Relaxed point defects in RhSb2 (P21/c)

Each is one defect in a periodic cell, named by the atoms that it adds and removes. Nearby atoms may have rearranged, and its site needn't be the most stable one. Unless it was free, the lattice is the bulk crystal's, which may come from another functional.

One Rh vacancy (Rh23Sb48), relaxed in r2SCAN:
71
Lattice="0.6464 0 12.0946 9.6674 -6.6058 -5.9974 19.3348 0 -11.9948" pbc="T T T"
Sb 25.56 -5.734 -15.774
Sb 27.503 -5.685 -13.017
Sb 24.023 -4.215 -12.763
Sb 21.316 -2.453 -11.248
Sb 17.921 -0.89 -10.851
Rh 16.946 -3.306 -10.278
Rh 23.61 -3.339 -10.254
Sb 19.377 -4.218 -10.046
Sb 15.858 -5.709 -9.779
Sb 22.534 -5.723 -9.733
Sb 19.612 -0.943 -8.286
Sb 16.234 -2.4 -7.944
Sb 22.891 -2.405 -7.94
Rh 18.662 -3.336 -7.696
Rh 15.411 -0.01 -7.269
Sb 17.854 -5.72 -7.016
Sb 24.53 -5.71 -6.994
Sb 11.216 -5.733 -6.836
Sb 14.367 -4.209 -6.764
Sb 21.011 -4.212 -6.731
Sb 11.583 -2.397 -5.213
Sb 18.253 -2.414 -5.197
Sb 8.082 -0.918 -4.959
Sb 14.763 -0.912 -4.917
Rh 10.527 -0.003 -4.715
Rh 17.2 -0.009 -4.683
Rh 7.258 -3.302 -4.281
Rh 13.926 -3.297 -4.264
Rh 20.584 -3.307 -4.23
Sb 9.7 -4.203 -4.013
Sb 16.358 -4.221 -4.005
Sb 23.025 -4.23 -3.991
Sb 12.817 -5.665 -3.879
Sb 19.519 -5.711 -3.703
Sb 10.08 -0.904 -2.213
Sb 16.757 -0.913 -2.172
Sb 6.566 -2.396 -1.946
Sb 13.234 -2.408 -1.908
Sb 19.909 -2.386 -1.874
Rh 9.005 -3.289 -1.691
Rh 15.665 -3.32 -1.662
Rh 22.341 -3.33 -1.651
Rh 5.746 -0.009 -1.286
Rh 12.414 -0.012 -1.232
Rh 19.092 -0.005 -1.195
Sb 14.787 -5.714 -1.025
Sb 21.509 -5.709 -0.972
Sb 11.328 -4.21 -0.734
Sb 18.011 -4.201 -0.694
Sb 8.579 -2.404 0.821
Sb 15.263 -2.415 0.85
Sb 5.077 -0.928 1.056
Sb 11.747 -0.924 1.117
Rh 7.513 -0.009 1.328
Rh 14.193 -0.017 1.346
Rh 10.913 -3.319 1.787
Sb 6.715 -4.229 2
Sb 13.348 -4.227 2.049
Sb 9.864 -5.727 2.311
Sb 7.062 -0.901 3.829
Sb 13.731 -0.921 3.849
Sb 10.231 -2.411 4.13
Rh 6.009 -3.311 4.334
Rh 12.667 -3.335 4.407
Rh 2.639 -0.011 4.601
Rh 9.402 -0.008 4.795
Sb 8.351 -4.222 5.319
Sb 5.558 -2.404 6.827
Sb 2.056 -0.908 7.034
Rh 4.499 -0.006 7.347
Sb 4.041 -0.895 9.871

Sn in place of one Sb atom (Rh32Sb63Sn, charge -1), relaxed in r2SCAN:
96
Lattice="13.3208 0 0.0666 -6.014 0 12.0613 -3.007 -13.2117 6.0307" pbc="T T T"
Sb 5.108 -0.918 1.077
Sb 11.767 -0.914 1.119
Rh 0.881 -0.011 1.293
Rh 7.543 -0.005 1.324
Rh 4.275 -3.309 1.757
Rh 10.94 -3.31 1.792
Sb 0.054 -4.222 1.967
Sb 6.711 -4.219 1.998
Sb 0.437 -7.5 3.798
Sb 7.101 -7.499 3.828
Sb 0.415 -0.875 3.815
Sb 7.086 -0.896 3.824
Sb 3.591 -2.388 4.098
Sb 10.263 -2.375 4.135
Rh -0.626 -3.307 4.304
Rh 6.028 -3.301 4.337
Rh 2.771 -6.602 4.769
Rh 9.429 -6.603 4.807
Rh 9.387 -0.008 4.806
Sb -1.457 -5.691 4.984
Sb 5.205 -5.692 5.017
Sb 1.705 -10.801 5.28
Sb 8.368 -10.803 5.316
Sb 1.702 -4.195 5.281
Sb 8.368 -4.189 5.31
Sb -1.069 -9.019 6.814
Sb -1.066 -2.4 6.811
Sb 5.598 -2.416 6.845
Sb 5.598 -9.024 6.854
Sb 2.093 -7.526 7.108
Sb 8.758 -7.526 7.148
Sb 2.095 -0.915 7.106
Sb 8.757 -0.922 7.145
Rh -2.132 -6.605 7.323
Rh 4.528 -6.615 7.356
Rh -2.146 -0.02 7.368
Rh 4.533 -0.006 7.354
Rh 1.265 -9.915 7.79
Rh 7.932 -9.919 7.822
Rh 1.269 -3.308 7.79
Rh 7.924 -3.318 7.823
Sb -2.955 -10.831 8.008
Sb 3.702 -10.828 8.031
Sb -2.956 -4.213 7.995
Sb 3.702 -4.22 8.03
Sb 0.202 -12.325 8.298
Sb 0.203 -5.713 8.292
Sb 6.861 -5.72 8.331
Sb 6.871 -12.322 8.354
Sb -2.558 -7.483 9.826
Sb -2.57 -0.894 9.848
Sb 4.098 -7.5 9.861
Sb 4.096 -0.891 9.86
Sb 0.585 -8.999 10.136
Sb 0.594 -2.384 10.129
Sb 7.263 -9 10.168
Sb 7.254 -2.389 10.163
Rh -3.619 -9.873 10.325
Rh -3.636 -3.297 10.343
Rh 3.025 -9.902 10.37
Rh 3.03 -3.296 10.373
Rh -0.23 -13.209 10.801
Rh -0.228 -6.592 10.8
Rh 6.428 -6.606 10.837
Sn -4.469 -12.266 11.029
Sb 2.197 -12.295 11.045
Sb -4.459 -5.687 11.017
Sb 2.206 -5.689 11.046
Sb -1.321 -10.809 11.312
Sb 5.359 -10.808 11.344
Sb -1.3 -4.189 11.311
Sb 5.362 -4.196 11.346
Sb -4.067 -9.03 12.837
Sb -4.071 -2.413 12.849
Sb 2.59 -9.021 12.88
Sb 2.595 -2.411 12.883
Sb -0.908 -7.524 13.135
Sb 5.752 -7.527 13.176
Rh -5.134 -6.617 13.354
Rh 1.528 -6.61 13.385
Rh -1.732 -9.916 13.821
Rh 4.922 -9.918 13.85
Sb -5.963 -10.838 14.028
Sb 0.696 -10.828 14.062
Sb -2.811 -12.321 14.311
Sb -2.802 -5.718 14.324
Sb 3.859 -12.327 14.36
Sb 3.858 -5.715 14.365
Sb -2.415 -8.996 16.161
Sb 4.245 -8.995 16.194
Rh -6.643 -9.904 16.367
Rh 0.021 -9.903 16.406
Rh -3.239 -13.204 16.831
Rh 3.421 -13.208 16.867
Sb -7.468 -12.294 17.053
Sb -0.805 -12.296 17.077

One interstitial H atom (HRh16Sb32, charge +1), loosely relaxed in r2SCAN:
49
Lattice="-3.6534 6.6058 -6.064 -3.6534 -6.6058 -6.064 -9.6674 6.6058 5.9974" pbc="T T T"
Sb -6.837 -0.919 -8.377
Sb -10.352 4.212 -8.091
Rh -7.839 3.299 -7.867
Rh -4.52 -0.014 -7.384
Sb -8.711 0.886 -7.172
Sb -5.572 -4.202 -6.865
Sb -12.228 2.405 -6.88
Sb -5.539 2.37 -6.783
Sb -8.355 4.224 -5.354
Sb -11.866 5.713 -5.071
Sb -5.212 -0.886 -5.044
Sb -5.208 5.711 -5.026
Rh -16.072 6.603 -4.865
Rh -9.41 0.025 -4.83
Rh -9.413 6.628 -4.815
Rh -6.041 -3.28 -4.365
Rh -12.693 3.322 -4.396
Rh -6.036 3.322 -4.345
Sb -3.629 -4.238 -4.225
Sb -10.237 2.413 -4.164
Sb -3.574 2.417 -4.119
Sb -13.746 7.521 -3.874
Sb -7.092 0.916 -3.831
Sb -7.088 7.528 -3.832
H -2.896 -2.817 -2.602
Sb -9.856 -0.906 -2.348
Sb -3.196 -0.761 -2.297
Sb -9.851 5.7 -2.332
Sb -13.357 4.204 -2.057
Sb -6.709 4.211 -2.009
Sb -13.356 10.803 -2.041
Rh -10.904 3.294 -1.823
Rh -4.249 3.294 -1.773
Rh -10.903 9.903 -1.812
Rh -7.534 -0.01 -1.351
Rh -7.518 6.608 -1.351
Rh -0.865 -0.015 -1.307
Sb -11.731 0.899 -1.142
Sb -5.128 0.942 -1.069
Sb -11.732 7.51 -1.137
Sb -8.593 2.4 -0.815
Sb -11.371 4.211 0.661
Sb -4.71 4.223 0.711
Sb -11.36 10.812 0.673
Sb -8.21 5.716 0.987
Rh -12.424 6.625 1.2
Rh -9.05 3.322 1.671
Sb -6.592 2.416 1.916
Sb -10.083 7.518 2.194

One interstitial H atom (HRh16Sb32, charge -1), relaxed in r2SCAN:
49
Lattice="-3.6534 6.6058 -6.064 -3.6534 -6.6058 -6.064 -9.6674 6.6058 5.9974" pbc="T T T"
Sb -6.919 -0.907 -8.331
Sb -10.331 4.203 -8.111
Rh -7.887 3.294 -7.742
Rh -4.581 0.001 -7.475
Sb -8.767 0.902 -7.097
Sb -5.558 -4.197 -6.868
Sb -12.211 2.408 -6.9
Sb -5.548 2.398 -6.861
Sb -8.382 4.206 -5.293
Sb -5.16 -0.904 -5.088
Sb -11.849 5.701 -5.103
Sb -5.204 5.696 -5.051
Rh -16.079 6.611 -4.797
Rh -9.415 6.617 -4.77
Rh -9.383 0.004 -4.736
Rh -6.062 -3.288 -4.424
Rh -12.692 3.316 -4.427
Rh -6.035 3.299 -4.389
Sb -10.244 2.396 -4.087
Sb -3.573 2.396 -4.059
Sb -3.667 -4.249 -4.026
Sb -13.734 7.515 -3.922
Sb -7.079 7.519 -3.854
Sb -7.03 0.891 -3.849
Sb -9.869 -0.905 -2.282
Sb -9.91 5.719 -2.302
Sb -3.212 -0.919 -2.228
Sb -13.368 4.222 -2.087
Sb -13.345 10.815 -2.064
Sb -6.7 4.216 -2.047
Rh -10.913 3.307 -1.747
Rh -4.251 3.295 -1.718
Rh -10.895 9.914 -1.738
Rh -7.525 -0.01 -1.382
Rh -7.57 6.609 -1.394
Rh -0.873 -0.005 -1.324
Sb -11.833 7.548 -1.162
Sb -11.743 0.906 -1.074
Sb -5.089 0.905 -1.052
Sb -8.557 2.404 -0.839
H -11.031 6.179 0.396
Sb -11.414 4.067 0.748
Sb -4.742 4.213 0.748
Sb -11.385 10.816 0.723
Sb -8.175 5.706 0.98
Rh -12.309 6.593 1.301
Rh -9.055 3.314 1.63
Sb -6.608 2.408 1.958
Sb -9.991 7.54 2.259
